Relaxed structures from a DFT study of an O vacancy near the interface of SiO2 on the polar faces of 4H-SiC

They can include metastable forms and reference structures, such as a clean host or a free molecule. Learned potentials proposed many of the starting structures, and made any amorphous part.

A periodic cell (C91H8O62Si120, charge +1, net moment 1 μB), relaxed in r2SCAN:
281
Lattice="11.0972 0 0 -0.4268 11.089 0 -0.8096 0.6209 25.9901" pbc="T T T"
C 4.066 4.644 0.509
C 4.93 1.644 0.639
C 3.169 7.631 0.62
C 10.847 0.13 0.72
C 7.959 1.046 0.726
C 1.89 2.392 0.746
C 0.972 5.309 0.717
C 6.159 6.871 0.694
C 8.277 9.035 0.689
C 2.315 10.566 0.742
C 10.019 3.056 0.754
C 7.034 3.895 0.768
C 9.181 6.071 0.805
C 0.182 8.297 0.788
C 5.302 9.822 0.772
Si 3.626 2.906 1.235
Si 2.753 5.861 1.17
Si 6.596 2.182 1.342
Si 5.743 5.138 1.297
Si 7.854 7.328 1.347
Si 4.877 8.091 1.33
Si 1.893 8.824 1.336
Si 7.031 10.326 1.266
Si 1.458 0.67 1.362
Si 0.608 3.586 1.373
Si 8.738 4.322 1.38
Si -0.226 6.593 1.426
Si 9.984 9.512 1.358
Si 4.032 11.048 1.354
Si 9.631 1.373 1.479
C 2.749 5.847 3.12
C 1.465 0.672 3.243
C 6.594 2.153 3.226
C 3.619 2.902 3.158
C 0.617 3.613 3.25
C 5.729 5.115 3.192
C 7.875 7.323 3.227
C 4.877 8.075 3.211
C 1.903 8.809 3.223
C 10 9.53 3.24
C 7.032 10.314 3.183
C 4.032 11.039 3.231
C 9.602 1.393 3.314
C 8.737 4.357 3.252
C -0.224 6.576 3.278
Si 3.182 1.181 3.849
Si 5.309 3.389 3.84
Si 2.338 4.129 3.817
Si 4.447 6.344 3.822
Si 1.494 7.076 3.847
Si 6.59 8.573 3.833
Si 6.169 0.431 3.855
Si 0.209 1.899 3.912
Si 8.298 2.635 3.884
Si 10.444 4.847 3.886
Si 7.44 5.597 3.851
Si 9.582 7.811 3.88
Si 3.604 9.309 3.86
Si 0.617 10.031 3.872
Si 8.726 10.755 3.889
C 6.167 0.417 5.748
C 5.311 3.381 5.74
C 2.34 4.126 5.73
C 7.441 5.596 5.742
C 4.451 6.343 5.726
C 1.49 7.074 5.743
C 6.588 8.565 5.733
C 3.181 1.173 5.753
C 0.198 1.899 5.787
C 8.295 2.632 5.764
C 10.441 4.851 5.765
C 9.583 7.81 5.764
C 3.605 9.304 5.755
C 0.619 10.031 5.767
C 8.723 10.757 5.771
Si 1.478 0.669 6.4
Si 9.577 1.396 6.385
Si 6.584 2.138 6.376
Si 3.61 2.893 6.384
Si 0.637 3.629 6.381
Si 8.726 4.361 6.373
Si 5.728 5.111 6.361
Si 2.759 5.844 6.382
Si -0.219 6.579 6.372
Si 7.863 7.328 6.362
Si 4.882 8.066 6.37
Si 1.904 8.798 6.387
Si 10.009 9.533 6.396
Si 7.014 10.278 6.393
Si 4.034 11.026 6.387
C 5.724 5.111 8.247
C 7.86 7.331 8.241
C 1.475 0.67 8.291
C 9.575 1.392 8.259
C 6.579 2.127 8.26
C 3.61 2.885 8.286
C 0.641 3.628 8.262
C 8.728 4.357 8.253
C 2.755 5.841 8.283
C -0.217 6.581 8.251
C 4.883 8.061 8.267
C 1.903 8.795 8.28
C 10.009 9.534 8.283
C 7.012 10.279 8.286
C 4.03 11.02 8.285
Si 6.99 3.857 8.844
Si 9.159 6.113 8.835
Si 7.871 0.917 8.916
Si 4.88 1.65 8.939
Si 1.906 2.4 8.928
Si 10.036 3.107 8.857
Si 4.03 4.608 8.922
Si 1.049 5.346 8.918
Si 6.161 6.83 8.895
Si 3.184 7.564 8.921
Si 0.194 8.3 8.907
Si 8.294 9.044 8.906
Si 5.305 9.781 8.921
Si 2.326 10.521 8.915
Si -0.668 11.264 8.911
C 10.048 3.095 10.722
C 6.981 3.845 10.7
C 9.156 6.116 10.689
C 7.873 0.92 10.83
C 1.903 2.406 10.839
C 4.034 4.607 10.834
C 1.046 5.342 10.836
C 6.162 6.826 10.799
C 3.187 7.563 10.833
C 0.188 8.291 10.803
C 8.293 9.04 10.804
C 5.304 9.778 10.826
C 2.317 10.518 10.805
C -0.674 11.269 10.807
C 4.875 1.645 10.871
Si 8.728 4.352 11.12
Si 1.466 0.67 11.417
Si 5.766 5.089 11.404
Si -0.265 6.56 11.416
Si 7.878 7.296 11.405
Si 1.891 8.794 11.431
Si 10.009 9.537 11.41
Si 7.015 10.274 11.438
Si 9.583 1.423 11.457
Si 6.6 2.158 11.458
Si 3.599 2.897 11.503
Si 0.602 3.619 11.47
Si 2.761 5.839 11.471
Si 4.895 8.057 11.473
Si 4.011 10.989 11.474
C 8.734 4.334 12.847
C 1.47 0.67 13.279
C 5.81 5.073 13.292
C -0.297 6.531 13.329
C 7.894 7.267 13.312
C 1.87 8.787 13.314
C 10.009 9.552 13.288
C 7.014 10.271 13.326
C 9.58 1.45 13.439
C 6.611 2.164 13.404
C 0.566 3.622 13.439
C 2.781 5.85 13.388
C 4.91 8.049 13.425
C 4.003 10.964 13.392
C 3.583 2.911 13.469
Si 7.63 5.432 13.82
Si 6.15 0.405 13.943
Si 8.35 2.868 13.896
Si 10.191 4.786 13.876
Si 4.553 6.293 13.947
Si 1.413 7.063 13.917
Si 9.585 7.815 13.889
Si 0.612 10.038 13.904
Si 8.719 10.777 13.929
Si 3.161 1.139 13.957
Si 0.22 1.866 14.005
Si 5.341 3.404 13.981
Si 6.65 8.524 13.976
Si 2.257 4.18 14.063
Si 3.545 9.203 14.056
C 8.713 4.391 15.174
H 1.251 7.133 15.364
O 9.51 7.965 15.531
O 2.97 1.024 15.595
O 5.495 3.619 15.625
O 4.807 6.167 15.587
O 6.959 8.581 15.616
O 0.68 10.204 15.557
O 8.71 10.54 15.566
O 5.554 11.427 15.557
O 0.425 1.642 15.676
O 2.066 4.427 15.704
O 3.316 8.912 15.691
Si 1.551 0.541 16.224
Si 8.45 9.039 16.15
H 8.692 4.425 16.262
Si 5.22 4.922 16.546
H 10.396 1.459 17.019
Si 6.123 0.639 17.106
Si 2.426 5.101 17.136
O 2.359 6.717 17.137
Si 3.025 8.205 17.139
O 7.448 1.551 17.276
O 3.938 4.631 17.5
O 4.866 1.484 17.692
O 6.372 5.242 17.657
O 8.662 9.089 17.734
O 1.691 0.437 17.832
O 10.042 1.206 17.892
O 4.469 8.047 17.852
O 5.88 10.325 17.888
O 2.074 9.103 18.113
Si 8.619 1.743 18.338
O 1.546 4.491 18.365
O 8.709 3.352 18.674
Si 5.463 8.984 18.69
Si 1.491 10.36 18.957
Si 4.644 2.176 19.135
O 6.728 8.073 19.119
Si 8.341 8.222 19.068
Si 6.019 4.974 19.241
O 3.108 2.594 19.378
O 5.624 3.418 19.411
O 8.179 1.033 19.737
Si 1.976 3.671 19.699
O 0.073 10.109 19.699
H 5.049 5.895 19.813
Si 8.686 4.176 20.022
O 4.749 9.442 20.053
O 5.1 1.076 20.214
O 7.39 5.065 20.179
O 2.51 10.737 20.185
O 0.651 2.885 20.29
O 8.835 9.081 20.359
O 10.035 4.904 20.488
Si 4.065 10.746 20.684
O 2.446 4.672 20.913
Si -0.976 9.897 20.904
Si 8.637 1.155 21.267
O 9.212 2.829 21.291
Si -0.35 3.655 21.284
O 9.505 11.31 21.517
O 1.036 6.716 21.759
O -0.266 9.048 22.078
O 7.364 1.012 22.234
Si 1.694 5.307 22.21
O 4.533 10.717 22.234
O 0.452 4.227 22.549
Si 0.174 7.662 22.766
Si 5.62 11.564 23.095
O 9.951 6.797 23.184
O 2.55 5.585 23.534
O 5.234 1.626 23.836
O 1.125 7.94 24.044
O 8.85 4.457 24.057
O 9.721 2.025 24.192
O 4.058 3.718 24.202
O 2.629 1.581 24.346
O 5.098 5.993 24.313
O 3.929 8.175 24.26
O 6.667 8.265 24.263
O 2.385 10.118 24.318
O 8.713 10.369 24.303
O 6.179 10.68 24.299
O 0.003 11.264 24.303
Si 9.582 5.886 24.468
Si 3.692 5.198 24.633
Si 4.063 2.228 24.755
Si 5.322 7.522 24.821
Si 2.439 8.566 24.766
Si 7.32 9.676 24.832
Si 9.626 11.636 24.844
Si 1.5 11.323 24.894
Si 8.802 3.12 25.019
O 7.462 2.131 25.312
O -0.097 5.686 25.27
O 8.522 6.752 25.339
H 1.005 3.027 25.64
H 6.255 4.507 25.664
H -0.642 8.87 25.683
H 4.457 10.449 25.669

A periodic cell (C91H8O62Si120, charge +1, net moment 1 μB), relaxed in r2SCAN:
281
Lattice="11.0972 0 0 -0.4268 11.089 0 -0.8096 0.6209 25.9901" pbc="T T T"
C 4.053 4.639 0.502
C 4.921 1.64 0.638
C 3.15 7.62 0.6
C 10.843 0.11 0.742
C 7.952 1.036 0.731
C 1.88 2.38 0.749
C 0.963 5.299 0.721
C 6.146 6.864 0.69
C 8.268 9.024 0.698
C 2.31 10.557 0.748
C 10.011 3.042 0.771
C 7.025 3.887 0.767
C 9.175 6.064 0.8
C 0.172 8.286 0.794
C 5.294 9.815 0.772
Si 3.617 2.901 1.23
Si 2.743 5.852 1.166
Si 6.589 2.174 1.34
Si 5.732 5.129 1.288
Si 7.844 7.317 1.344
Si 4.862 8.083 1.317
Si 1.884 8.815 1.331
Si 7.023 10.317 1.266
Si 1.452 0.659 1.367
Si 0.599 3.575 1.374
Si 8.732 4.312 1.376
Si -0.235 6.582 1.427
Si 9.976 9.497 1.368
Si 4.026 11.043 1.352
Si 9.626 1.359 1.486
C 2.743 5.841 3.119
C 1.461 0.665 3.249
C 6.587 2.147 3.227
C 3.613 2.896 3.157
C 5.722 5.108 3.188
C 7.867 7.314 3.226
C 4.867 8.068 3.204
C 1.897 8.801 3.221
C 9.993 9.519 3.249
C 7.026 10.307 3.185
C 4.027 11.034 3.232
C 9.596 1.383 3.321
C 0.612 3.606 3.254
C 8.73 4.351 3.251
C -0.23 6.568 3.281
Si 3.177 1.175 3.848
Si 5.303 3.383 3.836
Si 2.333 4.123 3.814
Si 7.432 5.589 3.847
Si 4.441 6.338 3.816
Si 1.489 7.069 3.843
Si 6.582 8.566 3.827
Si 6.163 0.425 3.854
Si 0.203 1.891 3.912
Si 8.292 2.628 3.881
Si 10.438 4.839 3.884
Si 9.574 7.801 3.88
Si 3.598 9.304 3.855
Si 0.612 10.023 3.871
Si 8.719 10.747 3.891
C 6.163 0.413 5.75
C 5.307 3.376 5.74
C 2.337 4.12 5.729
C 7.437 5.59 5.741
C 4.449 6.338 5.724
C 1.487 7.069 5.742
C 6.583 8.56 5.73
C 3.178 1.168 5.754
C 0.195 1.892 5.789
C 8.291 2.626 5.765
C 10.436 4.844 5.765
C 9.578 7.803 5.764
C 3.601 9.3 5.753
C 0.615 10.025 5.768
C 8.718 10.75 5.774
Si 1.476 0.663 6.398
Si 9.573 1.39 6.382
Si 6.58 2.133 6.374
Si 3.607 2.888 6.381
Si 0.634 3.623 6.375
Si 8.721 4.355 6.369
Si 5.725 5.106 6.357
Si 2.757 5.84 6.375
Si -0.223 6.574 6.365
Si 7.858 7.322 6.357
Si 4.878 8.062 6.365
Si 1.901 8.794 6.383
Si 10.004 9.527 6.393
Si 7.009 10.273 6.39
Si 4.03 11.022 6.385
C 5.723 5.106 8.246
C -0.219 6.577 8.245
C 7.857 7.328 8.238
C 1.475 0.665 8.293
C 9.572 1.387 8.26
C 6.576 2.122 8.262
C 3.609 2.88 8.287
C 0.639 3.623 8.257
C 8.725 4.351 8.252
C 2.754 5.837 8.277
C 4.881 8.06 8.265
C 1.902 8.795 8.279
C 10.006 9.532 8.281
C 7.009 10.276 8.288
C 4.03 11.017 8.287
Si 6.987 3.851 8.844
Si 9.156 6.108 8.826
Si 7.869 0.914 8.916
Si 4.879 1.647 8.94
Si 1.905 2.397 8.923
Si 10.035 3.103 8.851
Si 4.029 4.604 8.915
Si 1.048 5.341 8.905
Si 6.158 6.826 8.887
Si 3.183 7.562 8.912
Si 0.193 8.297 8.897
Si 8.292 9.042 8.901
Si 5.303 9.781 8.919
Si 2.329 10.52 8.918
Si -0.668 11.262 8.907
C 10.048 3.092 10.718
C 6.978 3.837 10.704
C 9.155 6.111 10.679
C 7.874 0.917 10.837
C 1.903 2.405 10.836
C 4.034 4.605 10.826
C 1.047 5.336 10.819
C 6.159 6.824 10.792
C 3.185 7.564 10.823
C 0.189 8.29 10.792
C 8.292 9.04 10.803
C 5.305 9.781 10.831
C 2.327 10.521 10.817
C -0.669 11.27 10.806
C 4.877 1.645 10.882
Si 8.727 4.347 11.112
Si 1.47 0.672 11.418
Si 5.765 5.085 11.396
Si 2.757 5.838 11.449
Si -0.262 6.553 11.392
Si 7.877 7.292 11.387
Si 1.89 8.795 11.42
Si 10.013 9.537 11.396
Si 7.015 10.273 11.441
Si 9.586 1.423 11.453
Si 6.6 2.15 11.473
Si 3.595 2.899 11.5
Si 0.602 3.618 11.461
Si 4.892 8.057 11.46
Si 4.024 10.995 11.493
C 8.731 4.327 12.84
C 1.477 0.675 13.284
C 5.808 5.071 13.286
C -0.288 6.522 13.297
C 7.897 7.261 13.291
C 1.869 8.791 13.301
C 10.018 9.55 13.274
C 7.019 10.266 13.336
C 9.583 1.448 13.439
C 6.612 2.153 13.447
C 0.565 3.624 13.433
C 2.775 5.853 13.358
C 4.904 8.055 13.412
C 4.025 10.977 13.443
C 3.577 2.919 13.463
Si 7.63 5.429 13.811
Si 9.6 7.8 13.836
Si 8.355 2.871 13.903
Si 10.191 4.786 13.863
Si 4.538 6.298 13.912
Si 1.415 7.063 13.893
Si 0.618 10.044 13.903
Si 8.731 10.773 13.914
Si 6.179 0.391 14.021
Si 3.164 1.153 13.97
Si 0.222 1.872 14.006
Si 5.331 3.405 13.979
Si 6.651 8.511 13.951
Si 3.537 9.213 14.041
Si 2.251 4.194 14.056
C 8.718 4.402 15.165
H 1.253 7.127 15.34
O 4.755 6.196 15.547
O 9.553 7.92 15.482
O 2.977 1.058 15.613
O 5.438 3.619 15.623
O 6.977 8.547 15.597
O 0.688 10.223 15.56
O 8.732 10.507 15.553
O 0.419 1.654 15.676
O 2.054 4.486 15.69
O 3.262 8.966 15.671
O 5.721 11.346 15.688
Si 8.488 8.981 16.064
Si 1.552 0.569 16.226
H 8.702 4.441 16.25
Si 5.181 4.957 16.502
H 10.408 1.359 17.119
Si 2.408 5.159 17.128
O 2.35 6.787 17.147
Si 2.958 8.287 17.116
Si 6.365 0.665 17.211
O 7.577 1.681 17.375
O 3.921 4.701 17.483
O 6.374 5.322 17.526
O 4.467 8.209 17.749
O 8.727 8.963 17.653
O 1.68 0.484 17.834
O 5.025 1.259 17.887
O 10.052 1.116 17.99
O 6.389 10.29 18.138
O 2.083 9.179 18.157
O 1.526 4.559 18.347
Si 8.765 1.948 18.453
O 9.038 3.527 18.529
Si 5.355 9.014 18.756
Si 7.811 9.236 18.893
Si 1.458 10.438 18.989
Si 6.151 5.03 19.133
Si 4.704 2.247 19.173
Si 9.065 5.003 19.227
O 6.654 8.163 19.21
O 3.163 2.705 19.26
O 5.753 3.454 19.267
Si 1.981 3.726 19.679
O 0.034 10.141 19.69
O 7.581 5.287 19.84
H 5.131 5.87 19.756
O 8.269 1.293 19.853
O 4.599 9.655 19.967
O 8.641 9.503 20.197
O 2.426 10.872 20.247
O 0.671 2.946 20.262
O 5.002 1.274 20.421
O 10.108 4.979 20.465
Si 3.972 10.912 20.772
O 2.493 4.726 20.878
Si 10.056 10.001 20.884
Si -0.401 3.689 21.262
Si 8.743 1.321 21.413
O 9.542 11.347 21.615
O 9.443 2.76 21.66
O 1.062 6.769 21.724
O -0.472 8.946 21.949
Si 1.699 5.339 22.17
O 7.401 1.026 22.282
O 4.562 10.713 22.259
O 0.477 4.286 22.498
Si 0.126 7.653 22.71
Si 5.656 11.592 23.118
O 9.947 6.754 23.17
O 2.554 5.632 23.507
O 5.227 1.635 23.842
O 1.07 8.024 23.979
O 8.832 4.451 24.098
O 4.012 3.716 24.19
O 3.905 8.153 24.248
O 2.615 1.575 24.349
O 9.741 2.009 24.266
O 5.094 5.981 24.315
O 6.649 8.265 24.262
O 2.409 10.127 24.326
O 8.709 10.351 24.322
O 6.174 10.685 24.327
O 0 11.218 24.321
Si 9.583 5.87 24.469
Si 3.67 5.205 24.612
Si 2.411 8.563 24.737
Si 4.047 2.231 24.751
Si 5.305 7.514 24.814
Si 7.312 9.669 24.842
Si 1.498 11.314 24.9
Si 9.63 11.611 24.867
Si 8.799 3.108 25.036
O 7.448 2.129 25.321
O -0.092 5.69 25.273
O 8.538 6.767 25.337
H 0.992 3.015 25.643
H 6.248 4.497 25.663
H -0.656 8.858 25.689
H 4.449 10.448 25.67

A periodic cell (C91H8O62Si120, charge +1, net moment 1 μB), relaxed in r2SCAN:
281
Lattice="11.0972 0 0 -0.4268 11.089 0 -0.8096 0.6209 25.9901" pbc="T T T"
C 4.059 4.632 0.494
C 4.934 1.632 0.634
C 3.172 7.623 0.616
C 7.965 1.04 0.72
C 1.888 2.379 0.749
C 0.97 5.296 0.71
C 6.161 6.859 0.687
C 8.28 9.025 0.687
C 2.32 10.559 0.747
C 10.854 0.108 0.751
C 10.015 3.047 0.773
C 7.033 3.885 0.765
C 9.188 6.061 0.797
C 0.187 8.286 0.792
C 5.307 9.813 0.77
Si 3.627 2.896 1.222
Si 2.756 5.854 1.16
Si 6.594 2.171 1.336
Si 5.737 5.127 1.28
Si 7.853 7.324 1.34
Si 4.879 8.083 1.32
Si 1.9 8.818 1.332
Si 7.035 10.319 1.256
Si 4.036 11.041 1.348
Si 1.461 0.658 1.368
Si 0.604 3.574 1.373
Si 8.738 4.311 1.378
Si -0.223 6.588 1.428
Si 9.984 9.499 1.365
Si 9.636 1.361 1.483
C 2.754 5.837 3.117
C 6.599 2.143 3.225
C 3.624 2.891 3.154
C 5.732 5.104 3.185
C 7.881 7.312 3.224
C 4.883 8.065 3.207
C 1.909 8.8 3.223
C 10.005 9.515 3.249
C 7.039 10.305 3.181
C 4.04 11.029 3.231
C 1.473 0.662 3.252
C 9.607 1.381 3.321
C 0.623 3.602 3.253
C 8.739 4.349 3.253
C -0.217 6.565 3.279
Si 3.188 1.172 3.849
Si 5.312 3.38 3.834
Si 2.344 4.119 3.814
Si 7.441 5.588 3.847
Si 4.452 6.335 3.816
Si 1.502 7.068 3.845
Si 6.594 8.566 3.829
Si 6.174 0.422 3.854
Si 0.214 1.889 3.914
Si 8.302 2.625 3.883
Si 10.448 4.837 3.885
Si 9.585 7.8 3.882
Si 3.611 9.302 3.858
Si 0.623 10.021 3.874
Si 8.729 10.745 3.891
C 6.176 0.406 5.749
C 5.319 3.37 5.738
C 2.349 4.115 5.729
C 7.449 5.586 5.74
C 4.46 6.333 5.722
C 1.5 7.064 5.742
C 6.597 8.556 5.73
C 3.19 1.162 5.755
C 0.206 1.887 5.791
C 8.303 2.621 5.765
C 10.449 4.84 5.765
C 9.591 7.798 5.765
C 3.614 9.294 5.754
C 0.628 10.02 5.77
C 8.73 10.745 5.774
Si 1.489 0.657 6.404
Si 9.586 1.384 6.388
Si 6.593 2.126 6.378
Si 3.62 2.881 6.385
Si 0.646 3.617 6.38
Si 8.735 4.349 6.371
Si 5.737 5.099 6.358
Si 2.77 5.833 6.379
Si -0.209 6.568 6.37
Si 7.872 7.317 6.362
Si 4.892 8.056 6.369
Si 1.915 8.788 6.388
Si 10.018 9.522 6.399
Si 7.023 10.267 6.396
Si 4.044 11.015 6.39
C 8.738 4.345 8.25
C 5.734 5.1 8.242
C -0.205 6.572 8.247
C 7.87 7.322 8.239
C 1.486 0.66 8.295
C 9.583 1.379 8.263
C 6.589 2.114 8.263
C 3.621 2.875 8.285
C 0.651 3.616 8.261
C 2.767 5.832 8.277
C 4.894 8.055 8.266
C 1.914 8.788 8.28
C 10.018 9.526 8.284
C 7.022 10.269 8.289
C 4.043 11.011 8.289
Si 7.001 3.845 8.844
Si 9.171 6.101 8.831
Si 7.883 0.904 8.929
Si 4.891 1.64 8.948
Si 1.919 2.388 8.932
Si 10.047 3.092 8.862
Si 4.042 4.596 8.922
Si 1.063 5.333 8.914
Si 6.172 6.819 8.892
Si 3.197 7.555 8.921
Si 0.207 8.29 8.908
Si 8.305 9.035 8.913
Si 5.319 9.773 8.931
Si 2.341 10.511 8.924
Si -0.655 11.254 8.92
C 10.059 3.074 10.726
C 6.992 3.834 10.695
C 9.171 6.103 10.678
C 7.886 0.907 10.843
C 1.917 2.396 10.838
C 4.046 4.597 10.828
C 1.061 5.327 10.82
C 6.173 6.817 10.787
C 3.2 7.556 10.825
C 0.201 8.284 10.798
C 8.304 9.033 10.808
C 5.32 9.773 10.838
C 2.337 10.513 10.812
C -0.66 11.261 10.813
C 4.888 1.64 10.877
Si 8.736 4.341 11.116
Si 1.48 0.664 11.429
Si 5.777 5.082 11.401
Si -0.248 6.546 11.403
Si 7.887 7.285 11.396
Si 1.903 8.789 11.433
Si 10.019 9.531 11.419
Si 9.591 1.405 11.486
Si 6.612 2.152 11.473
Si 3.609 2.892 11.518
Si 0.611 3.609 11.471
Si 2.771 5.833 11.463
Si 4.908 8.049 11.476
Si 7.029 10.266 11.473
Si 4.031 10.99 11.499
C 8.752 4.311 12.839
C 1.487 0.663 13.284
C 5.826 5.066 13.279
C -0.269 6.51 13.296
C 7.912 7.249 13.284
C 1.889 8.784 13.305
C 10.027 9.537 13.29
C 6.629 2.161 13.405
C 0.574 3.608 13.419
C 2.791 5.845 13.364
C 4.927 8.039 13.412
C 7.031 10.257 13.369
C 4.032 10.971 13.42
C 9.589 1.419 13.476
C 3.593 2.91 13.482
Si 7.646 5.422 13.812
Si 9.61 7.785 13.848
Si 8.364 2.861 13.913
Si 10.206 4.778 13.866
Si 4.559 6.286 13.933
Si 1.43 7.06 13.91
Si 0.628 10.031 13.911
Si 6.179 0.414 14.005
Si 3.171 1.136 13.99
Si 0.234 1.859 14.018
Si 5.359 3.403 13.989
Si 6.67 8.496 13.986
Si 3.567 9.207 14.046
Si 8.739 10.732 14.005
Si 2.251 4.187 14.059
C 8.728 4.402 15.163
H 1.266 7.135 15.356
O 9.563 7.86 15.475
O 6.073 0.437 15.621
O 2.962 1.019 15.62
O 5.536 3.631 15.616
O 4.792 6.159 15.559
O 6.995 8.476 15.616
O 0.676 10.207 15.555
O 8.746 10.405 15.636
O 0.439 1.659 15.675
O 1.976 4.499 15.665
O 3.338 8.953 15.658
H 8.707 4.452 16.248
Si 8.497 8.873 16.181
Si 1.533 0.541 16.252
Si 5.184 4.918 16.54
H 10.4 1.954 17.113
Si 2.402 5.152 17.1
O 2.489 6.766 17.097
Si 3.115 8.267 17.128
Si 6.256 0.768 17.186
O 7.431 1.877 17.308
O 3.867 4.544 17.397
O 6.234 5.334 17.69
O 8.772 8.623 17.73
O 4.894 1.418 17.803
O 4.588 8.232 17.776
O 6.186 10.426 17.892
O 1.21 11.502 17.85
O 9.996 1.768 17.97
O 2.113 9.113 18.077
O 1.488 4.635 18.326
Si 8.558 2.347 18.38
O 8.618 3.984 18.503
Si 5.623 9.098 18.658
Si 8.36 7.734 19.041
Si 1.468 10.313 18.956
O 6.761 8.054 19.136
Si 4.517 2.228 19.167
O 2.951 2.629 19.265
Si 5.799 5.069 19.28
O 5.453 3.501 19.41
Si 8.597 5.292 19.511
Si 1.852 3.744 19.647
O 0.04 9.981 19.624
H 4.707 5.934 19.714
O 8.119 1.613 19.76
O 4.847 9.623 19.958
O 0.471 3.084 20.171
O 7.115 5.301 20.198
O 2.472 10.661 20.2
O 9.097 8.459 20.289
O 4.891 1.213 20.36
O 9.714 4.953 20.645
Si 4.028 10.788 20.69
Si 10.052 9.668 20.781
O 2.413 4.68 20.879
Si 8.646 1.209 21.229
O 9.169 10.972 21.182
Si -0.577 3.677 21.268
O 9.526 2.492 21.721
O 1.047 6.754 21.745
O -0.263 9.081 22.084
O 7.341 0.948 22.182
Si 1.624 5.29 22.164
O 4.515 10.66 22.233
O 0.356 4.289 22.473
Si 0.178 7.686 22.746
Si 5.625 11.531 23.05
O 9.959 6.826 23.198
O 2.508 5.529 23.506
O 5.228 1.577 23.828
O 1.125 7.949 24.044
O 8.834 4.468 24.093
O 4.094 3.706 24.209
O 9.77 2.034 24.309
O 5.076 5.988 24.301
O 3.934 8.18 24.259
O 6.68 8.245 24.271
O 2.405 10.126 24.332
O 8.717 10.372 24.321
O 6.173 10.663 24.291
O 0.005 11.236 24.324
O 2.619 1.591 24.359
Si 9.593 5.887 24.45
Si 3.667 5.183 24.587
Si 4.075 2.209 24.733
Si 5.321 7.512 24.804
Si 2.441 8.567 24.751
Si 7.319 9.673 24.817
Si 1.504 11.322 24.89
Si 9.637 11.625 24.871
Si 8.802 3.124 25.03
O 7.449 2.14 25.318
O -0.095 5.681 25.278
O 8.555 6.769 25.351
H 0.996 3.011 25.643
H 6.255 4.493 25.66
H -0.641 8.858 25.687
H 4.467 10.444 25.667
